Relaxed point defects in BaNi12B6 (R-3m)

Each is one defect in a periodic cell, named by the atoms that it adds and removes. Nearby atoms may have rearranged, and its site needn't be the most stable one. Unless it was free, the lattice is the bulk crystal's, which may come from another functional.

One interstitial H atom (B24Ba4HNi48), relaxed in r2SCAN with the lattice free:
77
Lattice="4.8149 -8.3396 0 0 16.6791 0 0 27.7986 9.873" pbc="T T T"
Ni 3.472 -3.558 0.3
B 2.819 -1.629 0.258
B 0.001 3.252 0.258
Ni 1.345 4.782 0.3
B 1.998 6.711 0.258
Ni 0.001 7.11 0.3
Ni 3.049 0.28 1.228
Ni 1.769 2.497 1.228
Ni 3.536 5.558 1.228
Ni 1.769 8.619 1.228
Ni 3.049 10.836 1.228
Ni 1.281 13.898 1.228
B 1.999 4.404 2.205
Ni 1.344 6.333 2.161
B 0.001 7.865 2.205
B 2.818 12.744 2.205
Ni 3.474 14.673 2.161
Ni 0.001 20.687 2.161
Ba 0.001 11.118 2.365
B 2.814 9.494 2.724
B 0.001 14.365 2.724
B 2.004 17.834 2.724
Ni 3.473 7.562 2.76
Ni 1.345 15.902 2.76
Ni 0.001 18.229 2.76
Ni 3.042 5.277 3.7
Ni 1.278 8.332 3.7
Ni 3.052 11.404 3.7
Ni 1.775 13.617 3.7
Ni 3.539 16.671 3.7
Ni 1.765 19.744 3.7
Ni 3.476 9.112 4.622
Ni 0.001 15.13 4.622
Ni 1.341 17.451 4.622
B 1.998 15.524 4.666
B 0.001 18.983 4.666
B 2.819 23.864 4.666
H 0.001 27.797 4.821
Ba 0.001 22.237 4.933
B 2.05 12.301 5.225
Ni 3.463 18.676 5.224
B 2.767 20.64 5.225
B 0.001 25.431 5.225
Ni 1.354 27.016 5.224
Ni 0.001 29.359 5.224
Ni 3.042 16.401 6.166
Ni 1.282 19.449 6.166
Ni 3.057 22.522 6.166
Ni 1.776 24.741 6.166
Ni 3.535 27.788 6.166
Ni 1.761 30.862 6.166
Ni 3.46 20.24 7.112
Ni 0.001 26.231 7.112
Ni 1.357 28.58 7.112
B 2.823 18.306 7.152
B 1.995 26.646 7.152
B 0.001 30.099 7.152
Ba 0.001 33.357 7.402
Ni 1.348 21.46 7.694
B 2 23.391 7.653
Ni 0.001 23.792 7.694
Ni 3.47 29.799 7.694
B 2.817 31.731 7.653
B 0.001 36.608 7.653
Ni 3.537 22.241 8.636
Ni 1.772 25.297 8.636
Ni 3.051 27.513 8.636
Ni 1.28 30.58 8.636
Ni 3.045 33.637 8.636
Ni 1.766 35.852 8.636
Ni 3.469 31.354 9.55
Ni 0.001 37.361 9.55
Ni 1.348 39.694 9.55
B 2.818 29.423 9.605
B 1.999 37.763 9.605
B 0.001 41.223 9.605
Ba 0.001 27.797 9.87

One interstitial F atom (B24Ba4FNi48), relaxed in r2SCAN with the lattice free:
77
Lattice="4.834 -8.3728 0 0 16.7455 0 0 27.9092 9.9018" pbc="T T T"
Ba 0.001 -0.002 0
Ni 3.483 -3.573 0.327
B 2.836 -1.638 0.266
B 0.001 3.271 0.266
Ni 1.353 4.799 0.327
B 2 6.734 0.266
Ni 0.001 7.141 0.327
Ni 3.058 0.279 1.238
Ni 1.773 2.505 1.238
Ni 3.55 5.583 1.238
Ni 1.779 8.652 1.238
Ni 3.063 10.878 1.238
Ni 1.286 13.956 1.238
Ba 0.001 11.162 2.078
B 1.998 4.427 2.241
Ni 1.356 6.362 2.174
B 0.001 7.885 2.241
B 2.839 12.8 2.241
Ni 3.481 14.735 2.174
Ni 0.001 20.761 2.174
B 2.829 9.529 2.741
B 0.001 14.427 2.741
B 2.008 17.902 2.741
Ni 3.478 7.587 2.771
Ni 1.359 15.96 2.771
Ni 0.001 18.311 2.771
Ni 3.052 5.302 3.731
Ni 1.286 8.361 3.731
Ni 3.069 11.45 3.731
Ni 1.785 13.675 3.731
Ni 3.551 16.733 3.731
Ni 1.767 19.823 3.731
F 0.001 27.907 4.333
Ni 3.519 9.131 4.629
Ni 0.001 15.224 4.629
Ni 1.317 17.504 4.629
B 2.01 15.584 4.678
B 0.001 19.063 4.678
B 2.827 23.957 4.678
Ba 0.001 22.326 4.942
B 2.108 12.379 5.304
Ni 3.358 18.682 5.315
B 2.728 20.751 5.304
B 0.001 25.474 5.304
Ni 1.478 27.055 5.315
Ni 0.001 29.613 5.315
Ni 3.04 16.442 6.194
Ni 1.259 19.527 6.194
Ni 3.054 22.636 6.194
Ni 1.796 24.814 6.194
Ni 3.577 27.9 6.194
Ni 1.782 31.008 6.194
Ni 3.474 20.32 7.121
Ni 0.001 26.336 7.121
Ni 1.362 28.693 7.121
B 2.833 18.379 7.195
B 2.003 26.752 7.195
B 0.001 30.219 7.195
Ba 0.001 33.489 7.444
Ni 1.373 21.534 7.71
B 1.999 23.479 7.665
Ni 0.001 23.909 7.71
Ni 3.464 29.907 7.71
B 2.837 31.852 7.665
B 0.001 36.764 7.665
Ni 3.56 22.327 8.675
Ni 1.782 25.407 8.675
Ni 3.057 27.615 8.675
Ni 1.276 30.7 8.675
Ni 3.054 33.78 8.675
Ni 1.779 35.988 8.675
Ni 3.455 31.495 9.536
Ni 0.001 37.477 9.536
Ni 1.381 39.868 9.536
B 2.826 29.538 9.63
B 2.01 37.911 9.63
B 0.001 41.391 9.63

One interstitial C atom (B24Ba4CNi48), relaxed in r2SCAN with the lattice free:
77
Lattice="4.833 -8.3711 0 0 16.7422 0 0 27.9036 9.86" pbc="T T T"
Ba 4.822 8.376 0.021
B 4.822 -5.106 0.258
Ni 3.477 -3.562 0.292
B 2.812 -1.625 0.258
Ni 4.822 -1.231 0.292
Ni 1.335 4.809 0.292
B 1.999 6.747 0.258
Ni 3.05 0.285 1.22
Ni 1.762 2.515 1.22
Ni 3.535 5.586 1.22
Ni 1.762 8.656 1.22
Ni 3.05 10.887 1.22
Ni 1.277 13.957 1.22
Ni 1.335 6.363 2.148
Ni 4.822 12.403 2.148
Ni 3.477 14.734 2.148
B 4.822 -0.464 2.183
B 1.999 4.425 2.183
B 2.812 12.796 2.183
Ba 4.822 2.796 2.419
B 4.822 6.069 2.707
B 2.824 9.53 2.707
B 1.987 17.901 2.707
Ni 3.464 7.592 2.756
Ni 4.822 9.945 2.756
Ni 1.348 15.963 2.756
Ni 3.034 5.305 3.684
Ni 1.268 8.363 3.684
Ni 3.056 11.461 3.684
Ni 1.777 13.676 3.684
Ni 3.543 16.734 3.684
Ni 1.755 19.832 3.684
Ni 4.822 6.812 4.611
Ni 3.468 9.158 4.611
Ni 1.344 17.529 4.611
B 4.822 10.68 4.658
B 1.984 15.595 4.658
B 2.827 23.966 4.658
Ba 4.822 13.957 4.906
B 2.11 12.391 5.186
B 4.822 17.089 5.186
Ni 3.44 18.739 5.204
B 2.702 20.762 5.186
Ni 4.822 21.134 5.204
Ni 1.372 27.11 5.204
Ni 3.043 16.456 6.15
Ni 1.264 19.538 6.15
C 4.822 19.538 6.15
Ni 3.043 22.619 6.15
Ni 1.768 24.827 6.15
Ni 3.547 27.909 6.15
Ni 1.768 30.99 6.15
Ni 4.822 17.941 7.096
B 2.702 18.313 7.114
Ni 3.44 20.336 7.096
B 4.822 21.987 7.114
B 2.11 26.684 7.114
Ni 1.372 28.707 7.096
Ba 4.822 25.118 7.394
B 1.984 23.48 7.642
B 4.822 28.395 7.642
B 2.827 31.851 7.642
Ni 4.822 15.521 7.689
Ni 1.344 21.546 7.689
Ni 3.468 29.917 7.689
Ni 3.543 22.341 8.617
Ni 1.777 25.4 8.617
Ni 3.056 27.615 8.617
Ni 1.268 30.712 8.617
Ni 3.034 33.771 8.617
Ni 1.755 35.986 8.617
Ni 4.822 29.13 9.544
Ni 3.464 31.484 9.544
Ni 1.348 39.855 9.544
B 2.824 29.546 9.593
B 4.822 33.006 9.593
B 1.987 37.917 9.593

One interstitial Be atom (B24Ba4BeNi48), relaxed in r2SCAN with the lattice free:
77
Lattice="4.844 -8.39 0 0 16.78 0 0 27.9667 9.8625" pbc="T T T"
B 4.833 -5.115 0.262
Ni 3.482 -3.571 0.29
B 2.821 -1.63 0.262
Ni 4.833 -1.232 0.29
Ni 1.34 4.819 0.29
B 2.002 6.76 0.262
Ni 3.059 0.288 1.229
Ni 1.769 2.522 1.229
Ni 3.543 5.595 1.229
Ni 1.764 8.678 1.229
Ni 3.053 10.912 1.229
Ni 1.279 13.985 1.229
B 4.833 -0.469 2.182
B 2.001 4.437 2.182
Ni 1.334 6.375 2.151
Ni 4.833 12.436 2.151
B 2.821 12.827 2.182
Ni 3.489 14.765 2.151
Ba 4.833 2.802 2.494
B 4.833 6.074 2.718
Ni 3.47 7.608 2.72
B 2.823 9.556 2.718
Ni 4.833 9.97 2.72
Ni 1.353 15.998 2.72
B 1.999 17.946 2.718
Ni 3.039 5.332 3.681
Ni 1.283 8.373 3.681
Ni 3.078 11.48 3.681
Ni 1.783 13.722 3.681
Ni 3.539 16.763 3.681
Ni 1.745 19.87 3.681
Ni 4.833 6.938 4.573
Ni 3.571 9.124 4.573
Ni 1.251 17.514 4.573
B 4.833 10.737 4.656
B 2.017 15.614 4.656
B 2.805 24.004 4.656
Ba 4.833 13.989 4.938
B 1.916 12.304 5.124
B 4.833 17.357 5.124
B 2.907 20.694 5.124
Ni 3.208 18.643 5.207
Ni 4.833 21.459 5.207
Ni 1.615 27.033 5.207
Be 4.833 19.582 5.818
Ni 3.055 16.451 6.168
Ni 1.233 19.607 6.168
Ni 3.011 22.688 6.168
Ni 1.768 24.841 6.168
Ni 3.59 27.997 6.168
Ni 1.811 31.078 6.168
Ni 4.833 17.925 7.071
Ni 3.398 20.41 7.071
Ni 1.424 28.8 7.071
B 2.833 18.427 7.177
B 4.833 21.891 7.177
B 1.989 26.817 7.177
Ba 4.833 25.175 7.379
Ni 4.833 15.519 7.731
Ni 1.314 21.613 7.731
B 2 23.539 7.678
B 4.833 28.447 7.678
Ni 3.508 30.003 7.731
B 2.823 31.929 7.678
Ni 3.543 22.38 8.633
Ni 1.767 25.455 8.633
Ni 3.058 27.691 8.633
Ni 1.28 30.77 8.633
Ni 3.055 33.845 8.633
Ni 1.765 36.081 8.633
Ni 4.833 29.195 9.581
B 2.832 29.613 9.611
Ni 3.471 31.555 9.581
B 4.833 33.079 9.611
B 1.99 38.003 9.611
Ni 1.352 39.945 9.581
Ba 4.833 19.582 9.829

One interstitial N atom (B24Ba4NNi48), relaxed in r2SCAN with the lattice free:
77
Lattice="-4.8196 8.3593 -0.0207 -14.4688 8.3536 -0.0414 24.1359 -13.9349 9.9706" pbc="T T T"
Ba 0.02 -0.009 0.009
B -11.633 6.719 0.217
B -7.632 6.726 0.23
B -14.459 11.609 0.209
Ni -15.806 13.147 0.25
Ni -8.308 4.799 0.253
Ni -9.637 7.124 0.27
Ni -1.769 2.504 1.215
Ni -6.094 5.568 1.191
Ni -3.53 5.551 1.205
Ni -11.39 8.645 1.184
Ni -7.87 8.643 1.194
Ni -12.686 10.856 1.17
Ni 0.002 4.006 2.147
B -7.666 4.428 2.115
Ni -8.285 6.358 2.126
Ni 3.48 -2.007 2.159
B -1.985 4.418 2.204
B -9.636 7.873 2.183
Ba -4.776 2.76 2.384
B -1.986 1.149 2.706
B 1.982 1.135 2.69
B -4.809 6.079 2.669
Ni -6.176 7.577 2.743
Ni 1.377 -0.793 2.761
Ni 0.001 1.57 2.763
Ni -6.593 5.324 3.648
Ni 3.556 -0.011 3.708
Ni -1.773 3.065 3.699
Ni 1.744 3.057 3.669
Ni -3.03 5.289 3.687
Ni -8.358 8.366 3.679
N 8.26 -4.766 4.419
Ni -1.334 0.773 4.622
Ni 1.354 0.763 4.61
Ni -4.802 6.809 4.59
B 2.009 -1.157 4.682
B 7.662 -1.143 4.696
B 0.003 2.299 4.676
Ba 4.801 -2.77 4.936
B 4.846 0.446 5.235
B -2.781 3.943 5.214
Ni 11.015 -6.357 5.31
Ni 9.731 -4.001 5.316
Ni 3.513 1.936 5.295
B 7.431 -4.288 5.503
Ni 13.201 -5.583 6.22
Ni 7.929 -2.452 6.227
Ni 11.432 -2.492 6.205
Ni 3.057 -0.291 6.185
Ni 6.618 -0.278 6.199
Ni 1.271 2.722 6.206
B 11.651 -6.724 7.219
Ni 8.353 -4.82 7.226
Ni 11.044 -4.791 7.177
B 9.684 -3.263 7.214
Ni 4.854 1.194 7.157
B 2.85 1.607 7.193
Ba 14.492 -8.364 7.46
B 17.315 -9.994 7.722
B 14.49 -5.108 7.719
Ni 6.234 -3.597 7.684
Ni 13.155 -3.568 7.746
B 6.851 -1.631 7.698
Ni 4.85 -1.246 7.725
Ni 17.544 -8.094 8.707
Ni 12.734 -5.865 8.698
Ni 16.262 -5.874 8.713
Ni 8.401 -2.784 8.692
Ni 10.964 -2.784 8.686
Ni 6.629 0.267 8.677
Ni 17.974 -10.375 9.628
Ni 20.664 -10.391 9.61
Ni 14.513 -4.337 9.59
B 21.339 -12.318 9.671
B 19.323 -8.843 9.671
B 12.503 -3.95 9.65

One interstitial P atom (B24Ba4Ni48P), relaxed in r2SCAN with the lattice free:
77
Lattice="4.8578 -8.3806 -0.0194 0 16.7613 0.0388 0 27.9585 9.9633" pbc="T T T"
Ba 0.005 16.789 0.056
Ni 3.503 -3.544 0.323
B 2.85 -1.611 0.27
B 0.005 3.295 0.332
Ni 1.364 4.836 0.342
B 2.018 6.77 0.289
Ni 0.005 7.172 0.344
Ni 3.068 0.296 1.255
Ni 1.794 2.537 1.274
Ni 3.573 5.629 1.261
Ni 1.799 8.676 1.275
Ni 3.073 10.918 1.294
Ni 1.294 14.009 1.28
B 2.02 4.452 2.222
Ni 1.361 6.396 2.19
B 0.005 7.929 2.237
B 2.847 12.833 2.241
Ni 3.506 14.776 2.21
Ni 0.005 20.823 2.234
Ba 0.005 11.183 2.477
Ni 3.516 7.618 2.817
B 2.855 9.558 2.772
B 0.005 14.451 2.798
Ni 1.352 15.999 2.836
B 2.012 17.939 2.791
Ni 0.005 18.351 2.823
Ni 3.051 5.334 3.709
Ni 1.294 8.398 3.731
Ni 3.107 11.49 3.741
Ni 1.817 13.715 3.728
Ni 3.573 16.779 3.75
Ni 1.761 19.871 3.76
Ni 3.531 9.175 4.664
Ni 0.005 15.222 4.719
B 2.029 15.64 4.718
Ni 1.337 17.556 4.683
B 0.005 19.105 4.741
B 2.838 24.02 4.737
Ba 0.005 22.385 5
B 2.107 12.391 5.214
B 2.761 20.772 5.234
Ni 0.005 29.56 5.188
Ni 3.399 18.756 5.265
B 0.005 25.608 5.258
Ni 1.469 27.136 5.284
Ni 1.899 14.306 6.198
Ni 3.081 16.511 6.229
Ni 1.268 19.596 6.244
Ni 2.968 22.687 6.217
Ni 1.786 24.891 6.249
B 0.005 27.939 6.207
Ni 3.6 27.976 6.263
B 2.789 18.398 7.219
Ni 3.408 20.392 7.157
Ni 0.005 26.328 7.207
B 2.078 26.779 7.239
Ni 1.459 28.773 7.176
P 0.005 30.49 7.179
Ba 0.005 33.626 7.535
Ni 1.331 21.618 7.824
B 1.977 23.558 7.755
Ni 0.005 23.948 7.822
Ni 3.536 29.999 7.843
B 2.891 31.939 7.775
B 0.005 36.841 7.788
Ni 1.805 25.468 8.733
Ni 3.087 27.69 8.741
Ni 3.52 22.417 8.797
Ni 1.347 30.797 8.816
Ni 3.063 33.849 8.752
Ni 1.781 36.071 8.76
B 2.874 29.626 9.749
Ni 3.507 31.574 9.699
Ni 0.005 37.566 9.711
Ni 1.36 39.954 9.718
B 1.993 38.007 9.769
B 0.005 41.483 9.757

One interstitial O atom (B24Ba4Ni48O), relaxed in r2SCAN with the lattice free:
77
Lattice="4.811 8.3604 -0.0091 -14.4567 -8.3466 0.0182 -24.104 -13.9165 9.9242" pbc="T T T"
Ba -9.652 0.008 0.018
B 1.988 6.728 0.243
B -6.832 -1.632 0.27
Ni -4.827 -1.233 0.31
B -0.016 3.256 0.261
Ni -1.354 4.798 0.304
Ni 1.332 4.793 0.301
Ni -10.928 -2.792 1.23
Ni -8.367 -2.769 1.197
Ni -3.069 0.289 1.221
Ni -1.769 2.495 1.188
Ni -12.677 -5.838 1.26
Ni -6.582 0.297 1.25
Ni -14.47 -4.34 2.182
B -12.468 -3.928 2.229
Ni -13.105 -1.986 2.16
Ni -6.181 -2.004 2.173
B -4.823 -0.477 2.22
B -2.011 4.419 2.201
Ba -4.823 2.796 2.471
B -16.443 -7.204 2.709
B -9.647 -2.281 2.7
B -7.63 1.175 2.738
Ni -14.446 -6.792 2.782
Ni -11.007 -0.774 2.765
Ni -8.292 -0.758 2.772
Ni -16.263 -5.351 3.641
Ni -7.952 -3.052 3.631
Ni -17.992 -8.314 3.72
Ni -12.686 -5.276 3.727
Ni -11.383 -3.068 3.711
Ni -6.099 0.009 3.718
Ni -15.788 -7.587 4.633
Ni -9.651 -1.523 4.624
Ni -8.285 0.797 4.634
B -22.112 -9.463 4.703
B -14.438 -6.061 4.693
B -11.63 -1.134 4.683
Ba -14.326 -2.691 4.883
B -17.294 -4.404 5.14
B -19.278 -7.858 5.23
B -11.631 -4.41 5.221
Ni -24.077 -12.362 5.304
Ni -20.61 -6.319 5.276
Ni -17.931 -6.313 5.294
O -16.25 -3.802 5.816
Ni -27.616 -13.917 6.216
Ni -25.859 -10.84 6.196
Ni -21.047 -8.601 6.207
Ni -17.504 -8.618 6.187
Ni -22.45 -10.702 6.269
Ni -15.68 -5.734 6.26
Ni -19.281 -7.115 7.143
Ni -25.446 -13.13 7.152
B -24.108 -11.577 7.195
B -21.285 -6.708 7.178
B -17.267 -6.733 7.185
Ni -18.055 -4.844 7.254
Ba -24.115 -8.342 7.457
Ni -27.593 -11.912 7.737
B -26.941 -9.974 7.687
Ni -19.299 -9.583 7.728
Ni -15.846 -3.569 7.738
B -28.903 -13.499 7.761
B -21.329 -9.925 7.752
Ni -31.975 -16.433 8.68
Ni -30.707 -14.2 8.726
Ni -27.147 -14.2 8.688
Ni -25.406 -11.118 8.671
Ni -22.838 -11.136 8.717
Ni -21.058 -8.053 8.679
Ni -35.08 -18.716 9.615
B -33.749 -17.169 9.646
Ni -28.935 -12.666 9.606
B -26.93 -12.286 9.637
Ni -27.599 -10.354 9.6
B -30.949 -12.288 9.66

One interstitial S atom (B24Ba4Ni48S), relaxed in r2SCAN with the lattice free:
77
Lattice="-4.8369 8.4155 -0.0028 -14.5434 8.3967 -0.0056 24.242 -13.9961 9.8974" pbc="T T T"
B -16.522 15.147 0.229
B -7.671 6.743 0.274
Ni -9.679 7.166 0.304
B -14.525 11.665 0.271
Ni -15.896 13.192 0.301
Ni -13.161 13.206 0.306
Ni -1.77 2.504 1.249
Ni -6.118 5.586 1.232
Ni -3.549 5.588 1.228
Ni -11.464 8.672 1.225
Ni -7.903 8.674 1.247
Ni -12.746 10.899 1.229
Ni -1.354 6.39 2.118
Ni 0.021 4.023 2.165
B -1.982 4.438 2.219
Ni -8.323 6.364 2.162
B -9.684 7.89 2.216
B -12.514 12.833 2.173
Ba -9.622 11.163 2.405
B 1.997 1.138 2.711
B -4.837 6.095 2.709
B -6.829 9.551 2.715
Ni -0.002 1.577 2.784
Ni -6.217 7.606 2.782
Ni -3.46 7.606 2.765
Ni 3.555 -0.022 3.689
Ni 1.824 3.038 3.68
Ni -1.767 3.086 3.719
Ni -6.569 5.294 3.677
Ni -3.054 5.325 3.686
Ni -8.406 8.38 3.716
Ni 1.329 0.753 4.613
Ni -4.838 6.865 4.611
Ni -6.23 9.205 4.621
B 7.711 -1.098 4.702
B -0.043 2.264 4.699
B 3.446 3.618 4.745
B -2.886 7.274 4.72
Ba -0.269 5.763 4.84
B 4.884 0.428 5.225
B -2.778 3.949 5.222
Ni 9.86 -3.921 5.257
Ni 3.475 1.815 5.254
Ni 6.186 2.036 5.277
S 1.986 4.461 5.567
Ni 13.231 -5.62 6.201
Ni 11.493 -2.474 6.217
Ni 3.039 -0.323 6.214
Ni 6.633 -0.255 6.198
Ni 8.045 -2.345 6.281
Ni 1.204 2.598 6.279
Ni 3.546 3.561 6.982
Ni 11.081 -4.801 7.134
Ni 4.849 1.197 7.131
B 9.724 -3.295 7.212
B 2.865 1.619 7.209
B 6.842 1.658 7.181
Ba 9.721 -0.004 7.47
B 14.521 -5.178 7.74
Ni 13.213 -3.592 7.734
B 6.895 -1.593 7.737
B 12.561 -1.644 7.711
Ni 4.867 -1.254 7.732
Ni 1.371 4.816 7.704
Ni 17.636 -8.134 8.687
Ni 12.76 -5.893 8.669
Ni 16.367 -5.884 8.701
Ni 8.429 -2.839 8.698
Ni 11.012 -2.813 8.684
Ni 6.634 0.289 8.666
Ni 20.765 -10.435 9.58
B 19.406 -8.897 9.641
Ni 14.57 -4.372 9.577
B 12.558 -3.964 9.638
Ni 13.213 -2.02 9.597
B 16.574 -3.961 9.657
Ba 4.862 2.801 9.882
